Relaxed point defects in In12Ga4Ir2O15 (Pnn2)

Each is one defect in a periodic cell, named by the atoms that it adds and removes. Nearby atoms may have rearranged, and its site needn't be the most stable one. Unless it was free, the lattice is the bulk crystal's, which may come from another functional.

One In vacancy (Ga16In47Ir8O60, charge -2, atomic moments summing to 0.7 μB), loosely relaxed in r2SCAN:
131
Lattice="-6.834 0 7.4884 6.834 0 7.4884 0 19.6225 0" pbc="T T T"
In 0.15 7.39 1.635
O 1.496 11.042 1.657
In -0.195 12.368 1.674
In 0.122 2.623 1.873
In -0.113 17.209 1.916
O 1.57 13.788 2.044
O -1.627 5.843 2.067
O 1.708 1.357 2.497
O -0.071 3.851 3.58
O -2.402 1.33 3.683
O -3.207 3.866 3.659
Ga -1.596 4.861 3.66
Ir 1.805 7.704 3.664
In -3.259 9.722 3.691
In 0.272 9.972 3.66
Ir -1.8 11.91 3.671
In -1.822 14.569 3.655
Ga 1.548 14.676 3.675
O 3.132 15.699 3.663
O 0.045 15.84 3.687
O 2.94 18.446 3.686
O 0.049 18.734 3.745
Ga -1.93 19.2 3.704
In 1.722 5.005 3.78
Ga 1.614 0.121 3.871
O -1.612 5.837 5.248
O 1.573 13.779 5.296
In -3.264 2.385 5.379
In 3.238 17.04 5.415
In -3.629 17.065 5.412
O -1.934 18.372 5.421
O 4.919 18.393 5.413
O 1.857 1.005 5.483
In 3.468 2.471 5.462
In 3.542 7.147 5.529
In -3.315 7.171 5.539
In -0.154 17.183 5.501
In 3.276 12.238 5.614
In -3.559 12.255 5.615
In 0.134 7.427 5.688
O 1.497 11.042 5.689
In -0.194 12.366 5.665
O -5.057 4.014 5.763
O 2.035 4.11 5.779
O -1.857 15.624 5.783
O 5.01 15.625 5.774
O -1.736 8.536 5.978
O 5.118 8.521 5.977
In 0.361 0.296 7.072
In -1.597 4.687 7.27
In 3.639 19.493 7.278
In -6.675 0.096 7.432
Ir -1.677 2.075 7.443
Ir 5.233 2.108 7.429
In 5.192 4.76 7.445
Ga -5.033 4.888 7.393
Ga 1.808 4.921 7.381
O -6.614 5.944 7.411
O 0.216 5.948 7.379
O -3.5 6.034 7.389
O 3.348 6.097 7.433
O -5.756 8.451 7.407
O 1.048 8.456 7.415
Ga -1.833 9.703 7.422
Ga 5.018 9.705 7.404
Ga -5.361 10.228 7.412
Ga 1.47 10.227 7.418
O -3.391 10.715 7.417
O 3.45 10.705 7.416
O -0.487 10.964 7.419
O 6.36 10.969 7.404
O -3.379 13.581 7.415
O 3.469 13.576 7.411
O -0.296 13.709 7.414
O 6.547 13.704 7.409
Ga -1.872 14.756 7.42
Ga 4.969 14.754 7.412
In -5.238 14.878 7.42
In 1.604 14.88 7.424
Ir -5.224 17.514 7.417
Ir 1.633 17.518 7.401
In -3.088 19.436 7.423
O -1.737 8.51 8.841
O 5.14 8.539 8.841
O -4.989 3.952 8.965
O 1.819 4.014 8.999
O -1.85 15.648 9.039
O 5.002 15.626 9.043
In 0.124 7.387 9.118
O 1.501 11.042 9.147
In 0.131 2.616 9.209
In -3.56 12.241 9.212
In 3.28 12.239 9.206
In -0.19 12.37 9.162
In -3.302 7.107 9.289
In 3.541 7.203 9.292
In -0.134 17.302 9.323
In -3.621 17.08 9.424
In 3.244 17.105 9.392
O -1.943 18.408 9.442
In -3.275 2.378 9.485
In 3.574 2.374 9.453
O 1.576 13.787 9.527
O 4.956 18.364 9.494
O -1.575 5.819 9.554
O 1.714 1.303 9.73
Ga 1.599 0.114 11.147
O -0.081 3.748 11.121
O -3.204 3.871 11.125
Ga -1.622 4.865 11.14
In 1.769 5.036 11.137
In -3.235 9.701 11.141
In -1.795 14.574 11.129
Ga 1.541 14.699 11.143
O 3.127 15.723 11.144
O 0.046 15.868 11.141
O -2.35 1.379 11.233
Ir 1.788 7.71 11.154
In 0.255 9.97 11.15
Ir -1.799 11.911 11.154
O 2.922 18.455 11.162
O 0.025 18.738 11.162
Ga -1.958 19.225 11.175
O 1.685 1.283 12.584
O -1.588 5.805 12.746
O 1.573 13.799 12.772
In -0.13 17.209 12.943
In 0.086 2.616 13.001
In -0.187 12.373 13.142
In 0.138 7.4 13.189
O 1.505 11.044 13.164

One interstitial O atom (Ga16In48Ir8O61, charge -2), loosely relaxed in r2SCAN:
133
Lattice="-6.834 0 7.4884 6.834 0 7.4884 0 19.6225 0" pbc="T T T"
In 0.027 7.395 1.637
In -0.061 12.226 1.731
In 0.057 2.635 1.825
In -0.122 17.179 1.891
O -1.7 5.818 2.091
O 1.602 13.774 2.071
O 1.655 1.281 2.247
In 1.75 5.068 3.595
Ir 1.68 7.684 3.625
In 2.954 10.029 3.639
Ga 1.589 0.089 3.673
O -2.356 1.355 3.674
O -0.145 3.771 3.689
O -3.243 3.859 3.709
Ga -1.679 4.935 3.72
Ir -1.821 11.913 3.69
In -1.769 14.535 3.665
Ga 1.582 14.636 3.708
O 3.151 15.71 3.684
O 0.088 15.835 3.678
O 2.941 18.461 3.679
O 0.027 18.71 3.684
Ga -1.951 19.196 3.681
In -0.376 9.644 3.818
O 1.683 1.293 5.083
O -1.649 5.844 5.33
O 1.606 13.767 5.342
In -3.296 2.382 5.392
In 3.532 2.405 5.373
In -3.59 17.038 5.436
In 3.242 17.038 5.439
O -1.916 18.399 5.419
O 4.918 18.396 5.42
In 3.414 7.273 5.526
In -0.123 17.188 5.47
In 0.102 2.64 5.559
In 0.213 7.311 5.748
In -3.317 7.436 5.654
O 1.672 10.978 5.66
In -0.093 12.229 5.657
In 3.432 12.215 5.719
In -3.44 12.378 5.7
O -5.077 3.975 5.841
O 1.807 3.981 5.82
O -5.112 10.977 5.785
O -1.783 15.664 5.792
O 5.023 15.654 5.803
O -1.458 8.628 5.887
O 5.003 8.539 5.951
Ir -1.638 2.103 7.428
Ir 5.171 2.11 7.422
In -1.736 4.77 7.425
In 5.115 4.779 7.42
Ga -5.073 4.939 7.428
Ga 1.818 4.896 7.426
O -6.674 5.94 7.423
O 0.204 5.884 7.425
O -3.539 5.997 7.429
O 3.305 6.065 7.43
O 1.368 8.325 7.425
O -6.433 8.708 7.428
O -3.647 8.694 7.43
Ga -1.83 9.707 7.428
Ga 5.243 9.658 7.435
Ga -5.04 10.007 7.427
Ga 1.631 10.153 7.43
O 3.579 10.7 7.433
O -0.26 10.846 7.426
O -2.972 11.177 7.428
O 6.302 11.156 7.427
O -0.271 13.643 7.428
O 3.516 13.617 7.428
O 6.616 13.732 7.426
O -3.374 13.804 7.428
Ga 5.055 14.736 7.426
Ga -1.77 14.779 7.428
In 1.602 14.834 7.427
In -5.26 14.9 7.426
Ir -5.205 17.548 7.428
Ir 1.625 17.511 7.432
In -3.15 19.445 7.421
In 3.665 19.446 7.422
In -6.693 0.09 7.453
In 0.151 0.075 7.456
O 5.018 8.552 8.937
O -5.079 3.973 9.015
O 1.804 3.979 9.033
O -1.45 8.63 8.968
O 5.025 15.652 9.049
In 0.221 7.307 9.101
O -5.114 10.98 9.066
In 3.427 12.215 9.14
O -1.782 15.663 9.065
In -3.313 7.438 9.209
O 1.663 10.979 9.199
In -0.1 12.235 9.196
In -3.443 12.377 9.156
In 0.087 2.655 9.302
In 3.428 7.271 9.34
In -3.311 2.379 9.447
In -3.585 17.041 9.416
In 3.249 17.039 9.412
In -0.12 17.176 9.387
O -1.906 18.398 9.432
O 4.927 18.397 9.43
In 3.517 2.403 9.465
O -1.647 5.844 9.522
O 1.605 13.767 9.513
O 1.661 1.27 9.719
In -0.367 9.648 11.018
O -3.245 3.857 11.136
Ga -1.684 4.937 11.132
Ga 1.585 14.636 11.147
Ga 1.591 0.089 11.155
O -2.355 1.355 11.162
O -0.147 3.772 11.171
Ir 1.683 7.681 11.227
In 2.955 10.029 11.225
Ir -1.822 11.914 11.164
In -1.77 14.535 11.197
O 3.153 15.71 11.168
O 0.09 15.834 11.178
O 2.942 18.46 11.166
O 0.028 18.71 11.176
Ga -1.951 19.196 11.171
In 1.749 5.067 11.269
O 1.677 1.306 12.554
O -1.707 5.817 12.762
O 1.604 13.772 12.784
In 0.072 2.621 13.033
In -0.124 17.192 12.965
In -0.059 12.223 13.124
In 0.016 7.404 13.21

One interstitial O atom (Ga16In48Ir8O61, charge -1, atomic moments summing to 0.7 μB), loosely relaxed in r2SCAN:
133
Lattice="-6.834 0 7.4884 6.834 0 7.4884 0 19.6225 0" pbc="T T T"
In 0.027 7.386 1.634
In -0.062 12.209 1.697
In 0.062 2.631 1.826
In -0.128 17.176 1.903
O -1.691 5.822 2.095
O 1.555 13.741 2.098
O 1.659 1.283 2.257
In 1.765 5.061 3.585
Ir 1.687 7.69 3.612
Ga 1.584 0.087 3.68
O -2.347 1.353 3.676
O -0.131 3.776 3.691
O -3.228 3.86 3.714
Ga -1.664 4.932 3.722
In 2.967 10.021 3.651
Ir -1.805 11.881 3.717
In -1.795 14.543 3.698
Ga 1.568 14.632 3.722
O 3.132 15.701 3.689
O 0.064 15.812 3.693
O 2.938 18.457 3.684
O 0.026 18.698 3.691
Ga -1.951 19.194 3.686
In -0.31 9.636 3.808
O 1.686 1.287 5.093
O -1.642 5.861 5.325
In -3.286 2.372 5.395
In 3.535 2.405 5.375
O 1.593 13.756 5.356
In 3.232 17.041 5.443
In -3.604 17.051 5.445
O -1.921 18.396 5.426
O 4.91 18.394 5.422
In 3.424 7.26 5.525
In -0.131 17.19 5.48
In 0.108 2.639 5.561
In -3.307 7.428 5.641
In 0.218 7.302 5.736
O -5.097 10.98 5.737
O 1.679 10.962 5.657
In -0.078 12.234 5.687
In 3.428 12.223 5.725
In -3.468 12.435 5.698
O -5.069 3.98 5.834
O 1.816 3.984 5.817
O -1.445 8.662 5.835
O 5.015 15.65 5.805
O -1.799 15.656 5.797
O 5.005 8.544 5.946
Ir -1.628 2.103 7.435
Ir 5.178 2.108 7.417
In -1.728 4.766 7.427
In 5.123 4.771 7.418
Ga -5.065 4.936 7.426
Ga 1.825 4.889 7.427
O -6.668 5.935 7.425
O 0.213 5.886 7.415
O -3.53 6.006 7.423
O 3.312 6.064 7.428
O 1.37 8.326 7.42
O -6.427 8.704 7.425
O -3.628 8.712 7.399
Ga -1.813 9.714 7.401
Ga 5.228 9.653 7.435
Ga -5.041 9.998 7.388
Ga 1.643 10.15 7.436
O 3.58 10.711 7.447
O -0.234 10.849 7.44
O 6.296 11.143 7.408
O -2.936 11.204 7.378
O -0.285 13.644 7.447
O 3.513 13.619 7.435
O 6.604 13.721 7.431
O -3.397 13.816 7.439
Ga 5.048 14.745 7.43
Ga -1.781 14.789 7.442
In 1.593 14.84 7.438
In -5.282 14.916 7.441
Ir 1.622 17.509 7.433
Ir -5.213 17.554 7.435
In -3.142 19.444 7.435
In 3.67 19.445 7.418
In -6.692 0.094 7.458
In 0.163 0.081 7.454
O 5.012 8.548 8.935
O -1.445 8.638 8.948
O -5.072 3.972 9.013
O 1.81 3.993 9.046
O -5.109 10.984 9.019
In 0.23 7.313 9.078
In 3.432 12.24 9.14
In -3.448 12.371 9.139
O 5.017 15.628 9.074
O -1.794 15.664 9.08
In -3.307 7.44 9.188
O 1.68 10.96 9.233
In -0.095 12.235 9.213
In 0.095 2.656 9.307
In 3.432 7.246 9.339
In -3.306 2.376 9.45
In -3.597 17.046 9.424
In 3.241 17.042 9.419
In -0.129 17.187 9.391
O -1.916 18.403 9.433
O 4.923 18.387 9.436
In 3.526 2.396 9.468
O -1.618 5.864 9.524
O 1.61 13.755 9.525
O 1.668 1.273 9.726
In -0.448 9.62 11.013
O -3.228 3.866 11.134
Ga -1.668 4.941 11.127
In 2.87 10.042 11.131
Ga 1.566 14.652 11.148
Ga 1.588 0.09 11.16
O -2.351 1.359 11.166
O -0.127 3.787 11.175
Ir 1.657 7.68 11.227
Ir -1.835 11.906 11.156
In -1.787 14.538 11.198
O 3.143 15.707 11.179
O 0.073 15.833 11.182
O 2.938 18.458 11.172
O 0.024 18.711 11.179
Ga -1.954 19.199 11.174
In 1.773 5.049 11.273
O 1.682 1.304 12.561
O -1.687 5.829 12.757
O 1.588 13.77 12.781
In 0.078 2.619 13.036
In -0.131 17.199 12.97
In -0.071 12.221 13.106
In 0.02 7.399 13.222

One interstitial Ga atom (Ga17In48Ir8O60, charge +3), loosely relaxed in r2SCAN:
133
Lattice="-6.834 0 7.4884 6.834 0 7.4884 0 19.6225 0" pbc="T T T"
In 0.168 7.438 1.598
In -0.161 12.321 1.691
In 0.026 2.616 1.774
In -0.147 17.163 1.921
O -1.571 5.811 2.02
O 1.614 13.779 2.061
O 1.597 1.289 2.253
Ir 1.808 7.704 3.646
Ga 1.573 0.09 3.672
O -2.159 1.421 3.698
O -0.092 3.768 3.651
O -3.147 3.905 3.672
Ga -1.584 4.978 3.652
In 1.76 5.083 3.66
In -3.188 9.707 3.696
In 0.292 9.981 3.668
Ir -1.77 11.903 3.678
In -1.813 14.526 3.662
Ga 1.574 14.661 3.686
O 3.154 15.727 3.678
O 0.059 15.824 3.685
O 0.023 18.678 3.7
Ga -1.93 19.227 3.671
O 2.915 18.433 3.852
O 1.587 1.244 5.156
O -1.582 5.783 5.313
O 1.609 13.796 5.324
In 3.475 2.435 5.366
In -3.146 2.533 5.372
In -3.638 17 5.413
O -1.986 18.426 5.4
In 0.058 2.702 5.513
In 3.588 7.207 5.481
In 3.234 16.91 5.518
In -0.179 17.125 5.465
In -3.279 7.19 5.558
In -3.539 12.231 5.609
In 3.309 12.216 5.623
O 5.052 18.211 5.612
In 0.165 7.455 5.694
O 1.526 11.024 5.655
In -0.168 12.353 5.661
O -4.966 3.944 5.782
O 1.791 3.991 5.795
O 4.972 15.5 5.848
O -1.854 15.648 5.777
O -1.7 8.544 5.941
O 5.162 8.514 5.979
In 0.313 0.077 7.027
In -3.436 19.548 7.023
Ir 5.205 2.062 7.309
In 5.222 4.762 7.286
Ga -5.066 4.944 7.342
Ga 1.852 5.023 7.348
O -6.627 5.958 7.349
O 3.399 6.088 7.348
O 0.227 5.949 7.407
O -3.491 6.005 7.406
O -5.662 8.425 7.393
O 1.129 8.438 7.395
Ga -1.799 9.711 7.389
Ga 5.036 9.714 7.397
Ga -5.323 10.22 7.401
Ga 1.506 10.223 7.399
O -3.359 10.715 7.406
O 3.47 10.708 7.409
O 6.402 10.948 7.41
O -0.442 10.956 7.403
O -3.362 13.568 7.423
O -0.295 13.712 7.414
Ga -1.877 14.727 7.392
In 1.612 14.811 7.423
Ir 1.614 17.49 7.416
In -1.619 4.789 7.472
O 3.446 13.543 7.455
O 6.574 13.693 7.458
Ga 4.962 14.652 7.51
In -5.185 14.823 7.521
Ir -5.212 17.505 7.454
Ir -1.558 2.021 7.55
In 3.609 19.47 7.573
O -1.685 8.472 8.772
O 5.16 8.533 8.824
O -5.105 3.998 8.95
O 1.98 4.13 8.967
O -1.875 15.672 9.006
In 0.19 7.455 9.111
O 1.512 11.021 9.148
O 4.99 15.649 9.073
In 0.386 2.803 9.172
O -5.299 11.012 9.153
In -3.52 12.198 9.208
In 3.291 12.188 9.235
In -0.183 12.341 9.156
In -3.514 2.536 9.32
In -3.284 7.188 9.271
In 3.575 7.199 9.254
In -0.154 16.984 9.259
In 3.73 2.515 9.441
In 3.206 17.038 9.436
O 4.886 18.412 9.439
Ga -1.321 0.64 9.545
O -1.61 5.749 9.526
O 1.56 13.794 9.53
In -3.573 17.157 9.458
O 1.93 1.449 9.721
O -1.728 18.374 9.842
O -2.633 1.192 10.957
Ga 1.688 0.275 11.134
O -0.187 0.394 11.125
O -0.034 3.71 11.118
O -3.234 3.817 11.109
Ga -1.606 4.815 11.123
Ir 1.838 7.7 11.149
In -3.249 9.734 11.15
In -1.845 14.502 11.13
O 2.832 18.476 11.143
In 1.796 5.088 11.211
In 0.333 10.005 11.158
Ir -1.769 11.887 11.163
Ga 1.542 14.64 11.168
O 3.112 15.709 11.163
O 0.031 15.863 11.177
Ga -2.101 19.157 11.61
O 2.002 1.213 12.735
O -1.598 5.768 12.698
O 1.573 13.811 12.818
In 0.198 2.447 12.944
O 1.524 11.028 13.145
In 0.181 7.466 13.166
In -0.171 12.36 13.166
In -0.146 16.818 13.159
In 0.014 19.588 14.905

One interstitial Ga atom (Ga17In48Ir8O60, charge +1), loosely relaxed in r2SCAN:
133
Lattice="-6.834 0 7.4884 6.834 0 7.4884 0 19.6225 0" pbc="T T T"
In 0.144 7.337 1.561
In -0.12 12.332 1.746
In 0.096 2.619 1.791
In -0.128 17.188 1.885
O -1.618 5.795 2.048
O 1.618 13.775 2.046
O 1.678 1.268 2.231
Ga 1.595 0.081 3.662
O -2.313 1.36 3.662
O -0.104 3.744 3.67
O -3.219 3.856 3.666
Ga -1.635 4.877 3.668
In 1.751 5.015 3.67
Ir 1.635 7.665 3.662
In -0.327 9.626 3.677
In -3.296 9.717 3.662
In 2.601 10.167 3.673
Ir -1.833 11.905 3.666
In -1.804 14.568 3.674
Ga 1.575 14.676 3.674
O 3.158 15.703 3.672
O 0.067 15.824 3.674
O 2.946 18.45 3.669
O 0.034 18.694 3.674
Ga -1.938 19.197 3.673
O 1.694 1.285 5.073
O -1.618 5.793 5.289
O 1.618 13.773 5.299
In -3.268 2.375 5.369
In 3.551 2.362 5.368
In 3.236 17.049 5.427
In -3.604 17.065 5.421
O -1.913 18.396 5.414
O 4.92 18.379 5.41
In 3.509 7.216 5.485
In -0.127 17.198 5.46
In 0.108 2.609 5.551
In -3.288 7.172 5.552
In -3.553 12.287 5.602
In -0.122 12.33 5.599
O 1.616 11.03 5.663
In 3.368 12.311 5.699
O -5.029 3.999 5.799
O 1.789 4 5.812
In 0.149 7.333 5.777
O -1.67 8.584 5.835
O -1.825 15.639 5.758
O 5.004 15.607 5.796
O 5.115 8.453 6.165
Ga -1.787 9.725 7.316
In -6.695 0.068 7.434
In 0.145 0.065 7.435
Ir -1.635 2.095 7.417
Ir 5.197 2.097 7.404
In 5.149 4.745 7.367
Ga -5.041 4.918 7.403
Ga 1.792 4.914 7.419
O -6.643 5.926 7.371
O -3.52 6.066 7.428
O 3.311 6.065 7.398
O -5.714 8.431 7.394
O 1.129 8.428 7.435
Ga -5.308 10.208 7.421
Ga 1.527 10.207 7.409
O -3.339 10.734 7.374
O -0.405 10.944 7.368
O -3.359 13.612 7.378
O -0.283 13.677 7.382
Ga -1.832 14.763 7.386
Ga 4.996 14.764 7.444
In -5.247 14.878 7.414
In 1.586 14.878 7.42
Ir -5.216 17.518 7.418
Ir 1.621 17.513 7.418
In -3.159 19.439 7.412
In 3.674 19.441 7.412
In -1.685 4.744 7.458
O 0.191 5.925 7.455
Ga 5.045 9.727 7.506
O 3.493 10.738 7.457
O 6.427 10.945 7.463
O 3.472 13.611 7.452
O 6.548 13.681 7.451
O -1.714 8.448 8.653
O -5.047 3.999 9.011
O 1.803 3.996 9.026
O 5.157 8.583 8.984
O -1.826 15.605 9.035
In 0.133 7.398 9.146
O 1.519 11.045 9.146
In -3.463 12.307 9.127
In -0.206 12.358 9.137
O 5.008 15.638 9.074
O -5.217 11.034 9.164
In 3.282 12.288 9.225
In 0.111 2.613 9.287
In -3.322 7.217 9.343
In 3.542 7.17 9.274
In -3.295 2.362 9.447
In 3.553 2.372 9.446
In -3.597 17.05 9.406
In 3.232 17.067 9.413
In -0.135 17.176 9.367
O -1.91 18.378 9.42
O 4.926 18.397 9.417
O 1.542 13.778 9.537
O -1.643 5.806 9.565
O 1.694 1.268 9.719
Ga 1.593 0.083 11.15
O -2.339 1.345 11.151
O -3.233 3.842 11.155
O -0.101 3.752 11.16
Ga -1.649 4.864 11.16
In 1.76 5.027 11.162
Ir 1.821 7.684 11.159
Ga -1.776 9.047 11.157
In 0.636 10.165 11.163
Ir -1.83 11.808 11.16
In -1.807 14.53 11.161
Ga 1.543 14.682 11.161
O 3.122 15.708 11.16
O 0.026 15.824 11.162
O 2.952 18.461 11.158
O 0.034 18.699 11.162
Ga -1.942 19.187 11.161
O 1.712 1.29 12.557
O -1.645 5.808 12.752
O 1.543 13.778 12.785
In 0.122 2.603 13.035
In -0.135 17.184 12.955
In 0.133 7.4 13.169
O 1.517 11.048 13.173
In -0.209 12.36 13.188

One interstitial Ga atom (Ga17In48Ir8O60, charge +2, atomic moments summing to 0.7 μB), loosely relaxed in r2SCAN:
133
Lattice="-6.834 0 7.4884 6.834 0 7.4884 0 19.6225 0" pbc="T T T"
In 0.136 7.329 1.551
In -0.13 12.333 1.733
In 0.099 2.609 1.795
In -0.126 17.189 1.885
O -1.615 5.79 2.048
O 1.614 13.765 2.046
O 1.682 1.264 2.233
Ga 1.594 0.076 3.663
O -2.303 1.354 3.666
O -0.104 3.739 3.671
O -3.211 3.844 3.667
Ga -1.634 4.87 3.667
In 1.741 5.006 3.674
Ir 1.639 7.674 3.669
In -0.313 9.623 3.665
In -3.249 9.682 3.663
In 2.543 10.183 3.682
Ir -1.822 11.885 3.674
In -1.801 14.564 3.673
Ga 1.573 14.674 3.674
O 3.152 15.7 3.672
O 0.064 15.811 3.673
O 2.948 18.448 3.671
O 0.036 18.683 3.675
Ga -1.935 19.19 3.674
O 1.697 1.279 5.076
O -1.616 5.789 5.288
O 1.616 13.762 5.299
In -3.262 2.36 5.372
In 3.554 2.355 5.369
In -3.602 17.063 5.42
In 3.233 17.055 5.426
O -1.91 18.391 5.418
O 4.922 18.377 5.412
In 0.107 2.598 5.546
In 3.501 7.217 5.469
In -0.125 17.195 5.461
In -3.295 7.154 5.577
In -3.554 12.283 5.597
In -0.129 12.332 5.61
O 1.608 11.016 5.651
In 3.353 12.326 5.711
O -5.022 3.997 5.8
O 1.786 4.001 5.802
In 0.136 7.331 5.783
O -1.824 15.628 5.752
O 5.002 15.599 5.79
O 5.116 8.577 5.928
O -1.697 8.513 6.025
In -6.677 0.068 7.429
In 0.158 0.068 7.431
Ir -1.627 2.091 7.424
Ir 5.207 2.092 7.404
In -1.678 4.733 7.448
In 5.153 4.735 7.369
Ga -5.043 4.903 7.408
Ga 1.793 4.905 7.413
O -6.643 5.923 7.363
O 3.314 6.069 7.369
O -5.727 8.428 7.377
Ga -1.796 9.736 7.417
Ga 5.037 9.728 7.404
Ga -5.321 10.203 7.41
Ga 1.515 10.203 7.424
O -3.361 10.74 7.378
O -0.402 10.949 7.39
O 6.427 10.948 7.441
O -3.362 13.61 7.37
O -0.287 13.677 7.385
O 6.543 13.679 7.448
Ga -1.836 14.769 7.386
Ga 4.992 14.77 7.445
In -5.252 14.883 7.411
In 1.582 14.883 7.423
Ir -5.213 17.509 7.417
Ir 1.623 17.51 7.422
In -3.146 19.432 7.414
In 3.688 19.433 7.418
O 0.192 5.923 7.458
O -3.52 6.064 7.453
O 1.103 8.429 7.451
O 3.472 10.736 7.455
O 3.471 13.608 7.461
O 5.141 8.518 8.81
O -1.719 8.587 8.906
O -5.048 4 9.021
O 1.813 3.997 9.023
O -1.83 15.6 9.041
In -3.483 12.326 9.119
In -0.208 12.377 9.145
O 5.007 15.627 9.081
In 3.542 7.154 9.249
In 0.146 7.378 9.158
O -5.227 11.018 9.181
O 1.506 11.026 9.191
In 3.282 12.279 9.233
In 0.119 2.609 9.287
In -3.289 2.353 9.45
In 3.563 2.359 9.447
In -3.342 7.202 9.352
In -3.6 17.056 9.407
In 3.233 17.064 9.415
In -0.133 17.185 9.367
O -1.91 18.379 9.42
O 4.926 18.392 9.415
O 1.543 13.762 9.542
O -1.635 5.845 9.575
O 1.701 1.267 9.723
Ga -1.785 9.328 11.091
Ga 1.597 0.079 11.151
O -2.329 1.347 11.154
O -0.096 3.761 11.158
O -3.229 3.854 11.155
Ga -1.643 4.866 11.156
In 1.777 5.007 11.162
Ir 1.844 7.669 11.158
In 0.71 10.129 11.172
Ir -1.845 11.834 11.157
In -1.809 14.559 11.159
Ga 1.544 14.683 11.161
O 3.126 15.694 11.161
O 0.027 15.819 11.161
O 2.954 18.453 11.159
O 0.036 18.694 11.162
Ga -1.939 19.187 11.162
O 1.714 1.282 12.562
O -1.637 5.843 12.735
O 1.539 13.762 12.78
In 0.125 2.599 13.03
In -0.132 17.19 12.955
O 1.504 11.03 13.133
In 0.138 7.386 13.154
In -0.215 12.377 13.179

One interstitial Ir atom (Ga16In48Ir9O60, charge +3), loosely relaxed in r2SCAN:
133
Lattice="-6.834 0 7.4884 6.834 0 7.4884 0 19.6225 0" pbc="T T T"
In 0.135 7.467 1.592
In -0.169 12.356 1.67
In 0.023 2.567 1.764
In -0.104 17.161 1.937
O -1.618 5.838 1.965
O 1.605 13.799 2.049
O 1.669 1.371 2.391
O -3.229 3.907 3.545
O -2.206 1.415 3.637
O -0.109 3.811 3.564
Ga -1.649 4.958 3.574
Ir 1.807 7.726 3.621
In -3.231 9.742 3.607
In 0.31 10.022 3.646
In 1.721 5.125 3.659
Ir -1.773 11.91 3.661
In -1.792 14.529 3.66
Ga 1.57 14.659 3.687
O 3.144 15.723 3.697
O 0.061 15.835 3.703
O 0.055 18.691 3.734
Ga -1.907 19.224 3.693
Ga 1.618 0.082 3.753
O 3.011 18.483 3.9
O 1.625 1.285 5.191
O -1.629 5.86 5.182
In -3.23 2.547 5.25
O 1.597 13.797 5.325
In 3.444 2.49 5.42
In 0.053 2.707 5.412
In -3.584 16.981 5.432
In 3.535 7.21 5.501
In -3.3 7.27 5.48
In 3.237 16.929 5.525
In -0.145 17.135 5.498
O -1.917 18.493 5.507
O 1.521 11.032 5.64
In -3.524 12.224 5.615
In 3.303 12.239 5.607
O -5.001 4.016 5.739
In 0.166 7.524 5.657
In -0.175 12.362 5.662
O 1.768 4.034 5.751
O 5.018 15.587 5.791
O -1.826 15.661 5.804
O 4.979 18.306 5.826
O 5.116 8.525 5.983
O -1.7 8.553 5.971
In -3.319 19.385 7.158
Ir 5.162 2.086 7.339
Ir -1.649 2.268 7.327
In -1.651 4.906 7.274
Ga -5.073 5.014 7.304
O -6.656 5.985 7.338
O 0.191 6.014 7.349
O -3.52 6.1 7.34
In 0.157 19.592 7.315
In 5.18 4.785 7.354
Ga 1.758 4.988 7.354
O 3.311 6.059 7.364
O -5.716 8.451 7.381
O 1.153 8.458 7.381
Ga -1.81 9.738 7.397
Ga 5.023 9.741 7.389
Ga -5.337 10.237 7.398
Ga 1.512 10.247 7.393
O -3.367 10.74 7.407
O 3.469 10.753 7.395
O -0.437 10.964 7.405
O 6.392 10.969 7.4
O -3.338 13.594 7.43
O 3.481 13.595 7.421
O -0.283 13.714 7.42
O 6.582 13.714 7.425
Ga 4.994 14.72 7.442
Ga -1.847 14.757 7.442
In 1.614 14.819 7.438
In 6.749 19.529 7.4
In -5.181 14.822 7.471
Ir -5.179 17.497 7.463
Ir 1.62 17.474 7.457
In 3.588 19.442 7.464
O -1.706 8.51 8.794
O 5.114 8.561 8.823
O -5.097 4.011 8.874
O 1.766 3.989 8.918
O 5.03 15.659 9.049
In 0.159 7.481 9.077
O -5.31 11.034 9.147
O -1.82 15.676 9.065
Ir -1.726 0.704 9.166
In -3.298 7.196 9.248
In 3.521 7.221 9.224
O 1.53 11.026 9.151
In -3.526 12.223 9.212
In 3.305 12.235 9.202
In -0.171 12.348 9.158
In -3.536 2.654 9.323
In 0.175 2.66 9.31
In 3.552 2.388 9.405
In -0.067 17.087 9.441
In 3.286 17.058 9.431
O 4.974 18.427 9.426
O -1.657 5.729 9.482
O 1.6 13.783 9.518
In -3.571 17.111 9.495
O -1.797 18.355 9.807
O 1.709 1.302 9.853
O -2.092 1.148 11.11
O -3.251 3.803 11.122
Ga -1.645 4.867 11.119
In 1.735 5.107 11.133
Ir 1.793 7.724 11.107
In -3.226 9.731 11.144
In -1.816 14.516 11.134
O -0.097 3.74 11.152
In 0.304 10.019 11.15
Ir -1.769 11.901 11.154
Ga 1.591 14.614 11.167
O 3.149 15.704 11.164
O 0.074 15.775 11.195
O 3.022 18.47 11.198
Ga 1.636 0.07 11.268
O 0.119 18.642 11.476
Ga -1.837 19.034 11.626
O 1.865 1.269 12.69
O -1.652 5.785 12.712
O 1.618 13.788 12.82
In 0.18 2.582 13.05
In -0.062 16.972 13.044
In 0.144 7.485 13.149
O 1.525 11.023 13.134
In -0.163 12.366 13.149
